Relaxed structures: Pnna BiNbO4(010) on F-43m GaP(110)

3 cells of BiNbO4(010) on 4 of GaP(110), with [100] along [001]; the film is strained by +2.9% and −4.3% in the plane and +0.2% along its normal. The learned potential PET-MAD placed the film on the substrate, for up to three pairs of terminations. DFT then relaxed up to 6 Å on each side of the interface, with the rest of the substrate held and the rest of the film rigid, and the same atoms of each slab alone.

The interface (24 Bi, 40 Ga, 24 Nb, 96 O and 40 P atoms), relaxed in r2SCAN+rVV10:
224
Lattice="0 5.4344 0 -15.3709 0 0 0 0 56" pbc="T T F"
P -11.534 1.202 7.026
P -7.692 1.202 7.026
P -3.849 1.202 7.026
P -0.006 1.202 7.026
Ga -13.455 2.338 7.626
Ga -9.613 2.338 7.626
Ga -5.77 2.338 7.626
Ga -1.927 2.338 7.626
Ga -11.529 0.001 9.076
Ga -7.686 0.001 9.076
Ga -3.843 0.001 9.076
Ga -0.001 0.001 9.076
P -13.452 4.078 9.162
P -9.609 4.078 9.162
P -5.766 4.078 9.162
P -1.924 4.078 9.162
P -11.529 1.336 11.053
P -7.686 1.336 11.053
P -3.843 1.336 11.053
P -0.001 1.336 11.053
Ga -13.448 2.704 11.09
Ga -9.606 2.704 11.09
Ga -5.763 2.704 11.09
Ga -1.92 2.704 11.09
Ga -11.528 0 12.989
Ga -7.685 0 12.989
Ga -3.843 0 12.989
Ga 0 0 12.989
P -13.45 4.076 12.989
P -9.607 4.076 12.989
P -5.764 4.076 12.989
P -1.921 4.076 12.989
P -11.528 1.359 14.91
P -7.685 1.359 14.91
P -3.843 1.359 14.91
P 0 1.359 14.91
Ga -13.45 2.717 14.91
Ga -9.607 2.717 14.91
Ga -5.764 2.717 14.91
Ga -1.921 2.717 14.91
Ga -11.528 0 16.832
Ga -7.685 0 16.832
Ga -3.843 0 16.832
Ga 0 0 16.832
P -13.45 4.076 16.832
P -9.607 4.076 16.832
P -5.764 4.076 16.832
P -1.921 4.076 16.832
P -11.528 1.359 18.753
P -7.685 1.359 18.753
P -3.843 1.359 18.753
P 0 1.359 18.753
Ga -13.45 2.717 18.753
Ga -9.607 2.717 18.753
Ga -5.764 2.717 18.753
Ga -1.921 2.717 18.753
Ga -7.691 5.409 20.637
Ga -15.356 0.016 20.697
Ga -11.535 0.005 20.676
P -13.445 4.066 20.693
P -9.613 4.063 20.686
P -5.752 4.071 20.658
P -1.903 4.063 20.69
Ga -3.817 5.42 20.657
P -15.348 1.343 22.644
P -11.529 1.394 22.616
P -7.679 1.366 22.555
P -3.81 1.359 22.599
Ga -5.74 2.7 22.571
Ga -1.861 2.733 22.65
Ga -9.598 2.734 22.652
Ga -13.482 2.771 22.683
Ga -7.69 5.05 24.055
Ga -3.869 5.055 24.14
Ga -11.478 5.088 24.161
P -5.779 3.885 24.599
P -1.882 4.021 24.64
Ga -15.318 5.432 24.614
P -9.568 3.915 24.717
P -13.437 4.019 24.682
O -0.071 1.076 26.085
Bi -1.94 1.852 26.634
Bi -12.277 2.151 26.83
Bi -7.139 2.134 26.888
O -5.226 1.384 27.415
O -6.267 3.982 27.446
O -11.41 4.06 27.393
O -10.329 1.457 27.468
O -0.752 3.037 27.927
O -2.744 0.241 28.298
O -13.468 3.098 28.391
O -13.133 0.614 28.495
O -7.887 0.56 28.504
O -3.175 2.996 28.588
O -8.31 3.077 28.565
Nb -4.479 1.682 29.136
Nb -1.797 4.318 29.136
Nb -6.894 4.543 29.123
Nb -12.039 4.618 29.065
Nb -9.632 1.789 29.182
O -0.406 0.409 29.338
Nb -14.731 1.975 29.311
O -5.346 0 29.837
O -10.577 0.118 29.84
O -5.779 2.764 29.832
O -10.959 2.893 29.84
O -0.303 3.285 30.331
O -3.481 1.455 30.914
O -12.912 4.242 30.879
O -7.735 4.233 30.926
O -2.586 4.251 30.892
O -13.818 1.53 30.954
O -8.696 1.511 30.988
Bi -12.193 2.35 32.089
Bi -7.07 2.35 32.089
Bi -1.946 2.35 32.089
Bi -14.475 5.065 32.094
Bi -9.351 5.065 32.094
Bi -4.228 5.065 32.094
O -12.917 0.519 33.262
O -7.793 0.519 33.262
O -2.67 0.519 33.262
O -13.751 3.234 33.26
O -8.628 3.234 33.26
O -3.504 3.234 33.26
O -10.803 1.731 34.335
O -5.679 1.731 34.335
O -0.555 1.731 34.335
O -10.742 4.448 34.328
O -5.618 4.448 34.328
O -0.494 4.448 34.328
Nb -12.049 0.15 35.015
Nb -6.925 0.15 35.015
Nb -1.802 0.15 35.015
Nb -14.613 2.866 35.02
Nb -9.489 2.866 35.02
Nb -4.366 2.866 35.02
O -13.347 1.693 35.714
O -8.223 1.693 35.714
O -3.099 1.693 35.714
O -13.323 4.411 35.702
O -8.199 4.411 35.702
O -3.076 4.411 35.702
O -11.2 0.531 36.777
O -6.076 0.531 36.777
O -0.953 0.531 36.777
O -10.347 3.252 36.774
O -5.224 3.252 36.774
O -0.1 3.252 36.774
Bi -11.914 2.37 37.94
Bi -6.79 2.37 37.94
Bi -1.667 2.37 37.94
Bi -14.754 5.085 37.938
Bi -9.63 5.085 37.938
Bi -4.507 5.085 37.938
O -10.351 1.482 39.105
O -5.228 1.482 39.105
O -0.104 1.482 39.105
O -11.193 4.204 39.105
O -6.07 4.204 39.105
O -0.946 4.204 39.105
O -13.356 0.279 40.181
O -8.232 0.279 40.181
O -3.109 0.279 40.181
O -13.313 2.995 40.174
O -8.19 2.995 40.174
O -3.066 2.995 40.174
Nb -14.613 1.851 40.864
Nb -9.49 1.851 40.864
Nb -4.366 1.851 40.864
Nb -12.053 4.569 40.864
Nb -6.929 4.569 40.864
Nb -1.806 4.569 40.864
O -10.772 3.017 41.546
O -5.648 3.017 41.546
O -0.524 3.017 41.546
O -10.775 0.298 41.555
O -5.651 0.298 41.555
O -0.528 0.298 41.555
O -13.765 1.474 42.626
O -8.642 1.474 42.626
O -3.518 1.474 42.626
O -12.906 4.186 42.623
O -7.782 4.186 42.623
O -2.659 4.186 42.623
Bi -12.193 2.35 43.784
Bi -7.07 2.35 43.784
Bi -1.946 2.35 43.784
Bi -14.475 5.065 43.789
Bi -9.351 5.065 43.789
Bi -4.228 5.065 43.789
O -12.874 0.491 44.915
O -7.75 0.491 44.915
O -2.626 0.491 44.915
O -13.771 3.193 44.988
O -8.647 3.193 44.988
O -3.524 3.193 44.988
O -10.622 4.579 46.011
O -5.499 4.579 46.011
O -0.375 4.579 46.011
O -11.013 1.94 46.057
O -5.89 1.94 46.057
O -0.766 1.94 46.057
Nb -11.926 0.255 46.685
Nb -6.802 0.255 46.685
Nb -1.678 0.255 46.685
Nb -14.653 2.894 46.788
Nb -9.53 2.894 46.788
Nb -4.406 2.894 46.788
O -13.221 4.395 47.346
O -8.097 4.395 47.346
O -2.974 4.395 47.346
O -13.62 1.461 47.43
O -8.496 1.461 47.43
O -3.373 1.461 47.43
O -11.142 0.569 48.402
O -6.019 0.569 48.402
O -0.895 0.569 48.402
O -15.256 3.439 48.488
O -10.133 3.439 48.488
O -5.009 3.439 48.488
Bi -14.38 5.327 48.97
Bi -9.256 5.327 48.97
Bi -4.133 5.327 48.97

The strained slab of Pnna BiNbO4(010) alone (24 Bi, 24 Nb and 96 O atoms), relaxed in r2SCAN+rVV10:
144
Lattice="0 5.4344 0 -15.3709 0 0 0 0 35.84" pbc="T T F"
Bi -12.075 2.624 6.85
Bi -6.952 2.623 6.851
Bi -1.828 2.624 6.85
O -11.492 4.531 7.389
O -6.368 4.53 7.389
O -1.244 4.53 7.389
O -10.251 1.953 7.491
O -5.128 1.951 7.492
O -0.003 1.953 7.491
O -13.571 0.307 8.728
O -8.446 0.308 8.728
O -3.324 0.307 8.728
O -12.984 2.881 8.716
O -7.861 2.881 8.716
O -2.737 2.881 8.715
Nb -12.102 4.807 9.225
Nb -6.977 4.807 9.225
Nb -1.854 4.807 9.225
Nb -14.702 2.003 9.312
Nb -9.579 2.003 9.312
Nb -4.455 2.003 9.312
O -11.016 0.777 9.931
O -5.892 0.777 9.933
O -0.769 0.777 9.932
O -10.456 3.508 9.908
O -5.332 3.508 9.908
O -0.209 3.508 9.908
O -12.819 4.248 11.003
O -7.695 4.248 11.003
O -2.571 4.248 11.003
O -13.853 1.558 11.08
O -8.729 1.558 11.08
O -3.605 1.558 11.08
Bi -12.175 2.347 12.137
Bi -7.051 2.347 12.137
Bi -1.928 2.347 12.137
Bi -14.457 5.062 12.142
Bi -9.333 5.062 12.142
Bi -4.209 5.062 12.142
O -12.899 0.516 13.31
O -7.775 0.516 13.31
O -2.651 0.516 13.31
O -13.733 3.231 13.307
O -8.61 3.231 13.307
O -3.486 3.231 13.307
O -10.784 1.728 14.383
O -5.661 1.728 14.383
O -0.537 1.728 14.383
O -10.723 4.445 14.376
O -5.6 4.445 14.376
O -0.476 4.445 14.376
Nb -12.031 0.147 15.063
Nb -6.907 0.147 15.063
Nb -1.783 0.147 15.063
Nb -14.595 2.863 15.067
Nb -9.471 2.863 15.067
Nb -4.347 2.863 15.067
O -13.304 4.409 15.75
O -8.181 4.409 15.75
O -3.057 4.409 15.75
O -13.328 1.69 15.761
O -8.205 1.69 15.761
O -3.081 1.69 15.761
O -11.181 0.528 16.825
O -6.058 0.528 16.825
O -0.934 0.528 16.825
O -10.329 3.249 16.822
O -5.205 3.249 16.822
O -0.082 3.249 16.822
Bi -11.896 2.367 17.987
Bi -6.772 2.367 17.987
Bi -1.648 2.367 17.987
Bi -14.736 5.082 17.986
Bi -9.612 5.082 17.986
Bi -4.488 5.082 17.986
O -10.333 1.479 19.153
O -5.21 1.479 19.153
O -0.086 1.479 19.153
O -11.175 4.201 19.153
O -6.051 4.201 19.153
O -0.928 4.201 19.153
O -13.338 0.277 20.229
O -8.214 0.277 20.229
O -3.091 0.277 20.229
O -13.295 2.992 20.222
O -8.171 2.992 20.222
O -3.048 2.992 20.222
Nb -14.595 1.848 20.912
Nb -9.471 1.848 20.912
Nb -4.348 1.848 20.912
Nb -12.035 4.566 20.911
Nb -6.911 4.566 20.911
Nb -1.787 4.566 20.911
O -10.757 0.295 21.603
O -5.633 0.295 21.603
O -0.51 0.295 21.603
O -10.753 3.014 21.594
O -5.63 3.014 21.594
O -0.506 3.014 21.594
O -13.747 1.471 22.673
O -8.623 1.471 22.673
O -3.5 1.471 22.673
O -12.888 4.183 22.671
O -7.764 4.183 22.671
O -2.64 4.183 22.671
Bi -12.175 2.347 23.831
Bi -7.051 2.347 23.831
Bi -1.928 2.347 23.831
Bi -14.457 5.062 23.836
Bi -9.333 5.062 23.836
Bi -4.209 5.062 23.836
O -12.855 0.488 24.963
O -7.732 0.488 24.963
O -2.608 0.488 24.963
O -13.753 3.19 25.036
O -8.629 3.19 25.036
O -3.505 3.19 25.036
O -10.995 1.938 26.105
O -5.871 1.938 26.105
O -0.748 1.938 26.105
O -10.604 4.577 26.059
O -5.48 4.577 26.059
O -0.357 4.577 26.059
Nb -11.907 0.253 26.733
Nb -6.784 0.253 26.733
Nb -1.66 0.253 26.733
Nb -14.635 2.891 26.836
Nb -9.511 2.891 26.836
Nb -4.388 2.891 26.836
O -13.203 4.393 27.394
O -8.079 4.393 27.394
O -2.955 4.393 27.394
O -13.602 1.459 27.478
O -8.478 1.459 27.478
O -3.354 1.459 27.478
O -11.124 0.567 28.449
O -6 0.567 28.449
O -0.877 0.567 28.449
O -15.238 3.437 28.536
O -10.114 3.437 28.536
O -4.991 3.437 28.536
Bi -14.362 5.324 29.018
Bi -9.238 5.324 29.018
Bi -4.114 5.324 29.018
